Relaxed surfaces of ZnCu17P9 (I-4m2)

Miller indices refer to the conventional cell with roughly a = 11.5 Å, c = 5.4 Å. A slab's termination, or an adsorbate's site, needn't be the most stable one. Unless it was free, the lattice is the bulk crystal's, which may come from another functional.

A (301) slab (68 Cu, 36 P and 4 Zn atoms), relaxed in r2SCAN with the first 54 atoms held:
108
Lattice="11.5898 0 0 5.7949 10.0403 0 0 0 25.2008" pbc="T T F"
Cu 3.891 2.218 10.229
Cu 7.699 2.218 10.229
Cu 11.59 2.232 10.239
Cu 9.641 5.589 10.225
Cu 13.539 5.589 10.225
Cu 11.59 8.956 10.226
Cu 5.795 5.577 10.272
Cu 7.744 8.915 10.253
Cu 15.436 8.915 10.253
P 3.865 0.002 11.026
P 7.725 0.002 11.026
P 1.972 3.329 11.014
P 5.795 3.348 11.028
P 9.618 3.329 11.014
P 3.865 6.694 11.029
P 7.725 6.694 11.029
P 11.59 6.736 11.008
P 5.795 10.037 11.074
Cu 1.934 1.116 11.818
Cu 5.795 1.111 11.81
Cu 9.656 1.116 11.818
Cu 3.865 4.47 11.821
Cu 7.725 4.47 11.821
Zn 11.59 4.464 11.816
Cu 5.795 7.803 11.813
Cu 9.656 7.812 11.815
Cu 13.523 7.812 11.815
Cu 0 0 13.426
Cu 3.846 0.012 13.38
Cu 7.744 0.012 13.38
Cu 1.949 3.339 13.408
Cu 9.641 3.339 13.408
Cu 5.795 3.379 13.381
Cu 3.891 6.681 13.384
Cu 7.699 6.681 13.384
Cu 11.59 6.696 13.394
P 1.93 1.117 14.184
P 9.66 1.117 14.184
P 5.795 1.16 14.163
P 3.865 4.466 14.181
P 7.725 4.466 14.181
P 11.59 4.46 14.228
P 5.795 7.812 14.182
P 9.618 7.793 14.169
P 13.562 7.793 14.169
Cu 3.861 2.235 14.97
Cu 7.729 2.235 14.97
Cu 11.59 2.226 14.968
Cu 5.795 5.575 14.965
Cu 9.656 5.58 14.973
Cu 13.523 5.58 14.973
Cu 7.725 8.934 14.976
Zn 11.59 8.928 14.971
Cu 15.455 8.934 14.976
Cu 1.937 1.118 7.491
Cu 5.795 1.112 7.511
Cu 9.653 1.118 7.491
Cu 3.862 4.466 7.523
Cu 7.727 4.466 7.523
Cu 11.59 4.481 7.529
Cu 5.795 7.801 7.489
Cu 9.675 7.801 7.511
Cu 13.505 7.801 7.511
P 11.59 2.251 7.75
P 7.745 8.913 7.746
P 15.434 8.913 7.746
P 3.872 2.234 7.837
P 7.718 2.234 7.837
P 9.649 5.577 7.842
P 13.531 5.577 7.842
P 11.59 8.935 7.847
P 5.795 5.573 7.861
Cu 3.847 0 8.668
Cu 7.743 0 8.668
Cu 5.795 3.348 8.67
Cu 9.667 3.336 8.662
Cu 13.513 3.336 8.662
Cu 3.871 6.708 8.674
Cu 7.719 6.708 8.674
Cu 11.59 6.692 8.658
Zn 5.795 10.037 8.693
Cu 1.908 1.107 16.539
Cu 9.682 1.107 16.539
Cu 5.795 1.155 16.511
Cu 3.859 4.466 16.502
Cu 7.731 4.466 16.502
Cu 5.795 7.832 16.536
Cu 11.59 4.462 16.584
Cu 9.634 7.796 16.552
Cu 13.546 7.796 16.552
P 3.851 2.231 17.407
P 7.739 2.231 17.407
P 11.59 2.225 17.374
P 5.795 5.589 17.399
P 9.653 5.582 17.387
P 13.527 5.582 17.387
P 7.719 8.924 17.382
P 11.59 8.924 17.432
P 15.461 8.924 17.382
Cu 3.866 0.003 17.637
Cu 7.724 0.003 17.637
Cu 0 0.001 17.743
Cu 9.656 3.352 17.674
Cu 13.523 3.352 17.674
Cu 3.868 6.688 17.696
Cu 7.722 6.688 17.696
Cu 11.59 6.694 17.675
Zn 5.795 3.351 18

A (211) slab (51 Cu, 27 P and 3 Zn atoms), relaxed in r2SCAN with the first 27 atoms held:
81
Lattice="8.639 0 0 -2.5939 11.2987 0 0 0 24.8194" pbc="T T F"
Cu 1.751 4.368 10.831
Cu 2.615 0.6 10.858
Cu 0.875 8.129 10.882
P 3.455 2.777 11.164
P 2.59 6.542 11.166
P 1.726 10.307 11.167
Cu 5.18 1.189 11.478
Cu 4.32 4.951 11.472
Cu 3.45 8.726 11.485
Cu 7.774 1.785 12.106
Cu 6.91 5.569 12.089
Cu 6.045 9.3 12.123
P 0.033 3.977 12.391
P -0.864 7.732 12.42
P 0.883 0.2 12.461
Cu 1.729 2.38 12.733
Cu 0.861 6.153 12.738
Cu 0.001 9.906 12.728
Cu 4.295 2.969 13.354
Cu 3.43 6.762 13.353
Cu 2.576 10.477 13.356
P 6.027 1.347 13.67
P 5.148 5.185 13.663
P 4.315 8.921 13.672
Zn 6.91 3.57 13.986
Cu 6.045 7.338 13.984
Cu 5.18 11.1 13.988
Cu 3.627 0.832 7.324
P 4.38 2.994 7.335
Cu 2.736 4.586 7.34
P 3.503 6.751 7.332
P 2.655 10.516 7.337
Cu 1.873 8.367 7.366
Cu 5.919 1.356 7.867
Cu 5.038 5.126 7.885
Cu 4.186 8.89 7.871
P 1.739 0.4 8.504
P 0.882 4.169 8.596
P 0.027 7.935 8.632
Cu 0.169 2.028 8.718
Cu -1.556 9.549 8.718
Cu -0.671 5.793 8.78
Cu 2.645 2.581 8.887
Cu 1.784 6.353 8.881
Cu 0.915 10.135 8.892
Cu 5.138 3.18 9.557
Cu 4.287 6.913 9.554
Cu 3.412 10.698 9.564
P 6.894 1.619 9.889
P 6.057 5.356 9.9
P 5.18 9.083 9.895
Zn 0.015 0.004 10.25
Cu 7.745 3.755 10.257
Cu 6.892 7.534 10.257
Cu 1.779 0.404 14.611
Cu 0.936 4.182 14.579
Cu 0.045 7.943 14.582
P 2.59 2.577 14.935
P 1.724 6.347 14.919
P 0.858 10.106 14.934
Cu 4.343 1.002 15.299
Cu 3.487 4.765 15.315
Cu 2.622 8.525 15.306
Cu 5.084 9.113 15.93
Cu 6.85 1.55 15.997
Cu 0.664 2.135 16.037
Cu 5.942 5.352 15.961
Cu -0.207 5.893 16.036
Cu -1.071 9.675 16.062
P -1.716 7.539 16.236
P 6.026 11.297 16.244
P -0.863 3.764 16.287
Cu 2.738 6.576 16.94
Cu 1.864 10.356 16.945
Cu 3.59 2.788 16.953
P 5.126 1.174 17.534
Cu 5.882 3.344 17.464
Cu 4.172 10.856 17.494
P 4.216 4.919 17.585
Zn 5.092 7.121 17.64
P 3.355 8.715 17.575

A (411) slab (85 Cu, 45 P and 5 Zn atoms), relaxed in r2SCAN with the first 45 atoms held:
135
Lattice="11.5926 0 0 1.9275 12.6684 0 0 0 26.2276" pbc="T T F"
Cu 1.948 1.486 11.249
Cu 5.778 1.46 11.227
Cu 9.66 1.473 11.238
P 1.93 3.832 11.445
P 5.758 3.846 11.422
P 9.695 3.852 11.428
Cu 1.934 6.183 11.649
Cu 5.794 6.189 11.653
Cu 9.653 6.193 11.658
Cu 1.928 10.885 12.09
Cu 5.793 10.908 12.103
Cu 9.654 10.869 12.07
P 7.724 0.544 12.278
P 3.863 0.589 12.281
P 11.596 0.599 12.325
Cu 3.86 2.945 12.487
Zn 7.727 2.947 12.488
Cu 11.593 2.948 12.489
Cu 3.861 7.676 12.886
Cu 7.751 7.674 12.891
Cu 11.563 7.672 12.889
P 3.861 10.019 13.114
P 7.724 10.018 13.113
P 11.587 10.017 13.112
Cu 3.865 12.37 13.319
Cu 7.716 12.377 13.326
Cu 11.587 12.373 13.324
Cu 1.912 4.407 13.727
Cu 5.794 4.42 13.738
Cu 9.675 4.433 13.749
P 1.892 6.792 13.922
P 5.829 6.798 13.927
P 9.657 6.778 13.945
Cu 9.661 9.13 14.149
Cu 1.928 9.136 14.153
Cu 5.787 9.14 14.158
Cu 3.861 1.147 14.569
Cu 7.727 1.164 14.59
Cu 11.592 1.187 14.603
P 3.857 3.491 14.778
P 7.73 3.546 14.825
P 11.59 3.535 14.781
Zn 3.861 5.893 14.988
Cu 7.727 5.895 14.989
Cu 11.587 5.892 14.987
P 1.778 7.535 7.056
P 6.117 7.586 7.076
P 9.593 7.548 7.283
Cu 9.689 5.27 7.543
Zn 5.013 9.515 7.633
Cu 5.694 5.416 7.668
Cu 2.039 5.423 7.765
Cu 3.914 7.151 7.836
Cu 2.578 9.427 7.8
P 3.872 4.144 7.96
P 7.707 4.19 7.979
P 11.621 4.217 8.03
Cu 11.545 6.757 8.153
Cu 7.903 8.948 8.202
Cu 3.873 1.922 8.306
Cu 11.595 1.942 8.305
Cu 7.779 6.506 8.344
Cu 7.702 1.968 8.416
P 1.948 0.896 8.823
P 9.634 0.901 8.844
P 5.783 0.908 8.913
Cu 3.856 11.273 8.891
Cu 1.938 3.32 9.096
Cu 5.767 3.344 9.102
Cu 9.675 3.312 9.115
Cu 7.691 11.311 9.104
Cu 11.568 11.282 9.142
Cu 1.949 7.675 9.495
Cu 5.803 7.765 9.527
Cu 9.714 7.878 9.606
P 9.61 10.258 9.655
P 1.903 10.27 9.756
P 5.786 10.325 9.81
Zn 0.012 0.027 9.984
Cu 3.827 0.011 9.972
Cu 9.646 12.66 9.968
Cu 3.836 4.715 10.272
Cu 7.725 4.685 10.289
Cu 11.609 4.685 10.328
P 3.874 7.067 10.63
P 11.605 7.056 10.619
P 7.729 7.04 10.683
Cu 11.55 9.381 10.841
Cu 3.832 9.391 10.866
Cu 7.731 9.374 10.87
Cu 3.862 10.652 15.349
Cu 11.597 10.646 15.363
Cu 7.725 10.657 15.396
P 1.933 0.314 15.56
P 5.805 0.302 15.605
P 9.644 0.299 15.575
Cu 1.928 2.705 15.939
Cu 5.786 2.684 15.888
Cu 9.662 2.664 15.925
Cu 9.679 7.355 16.246
Cu 1.879 7.376 16.254
Cu 5.812 7.369 16.287
P 1.94 9.698 16.448
P 5.784 9.745 16.517
P 9.667 9.721 16.458
Cu 5.821 12.104 16.623
Cu 9.66 12.355 16.741
Cu 13.486 12.459 16.737
Cu 3.876 3.992 17.145
Cu 11.565 3.992 17.135
Cu 3.856 8.711 17.1
Cu 7.742 8.737 17.062
Cu 7.739 4.009 17.169
P 11.58 6.39 17.326
P 7.723 6.458 17.31
P 3.878 6.44 17.363
Cu 1.937 5.389 17.794
Zn 11.614 8.637 17.804
Cu 1.978 0.877 17.902
Cu 5.81 5.388 17.867
Cu 9.635 5.429 17.905
Cu 3.893 11.1 18
Cu 5.723 0.548 18.082
P 5.818 3.125 18.205
P 1.924 3.175 18.276
P 9.65 3.192 18.257
Cu 10.413 10.637 18.363
Cu 12.914 10.635 18.372
Cu 9.696 0.223 18.483
Cu 7.809 1.898 18.474
Cu 11.488 1.958 18.567
Cu 3.904 2.053 18.728
P 5.678 12.434 18.931
P 2.216 12.475 19.195
P 9.484 12.451 19.177
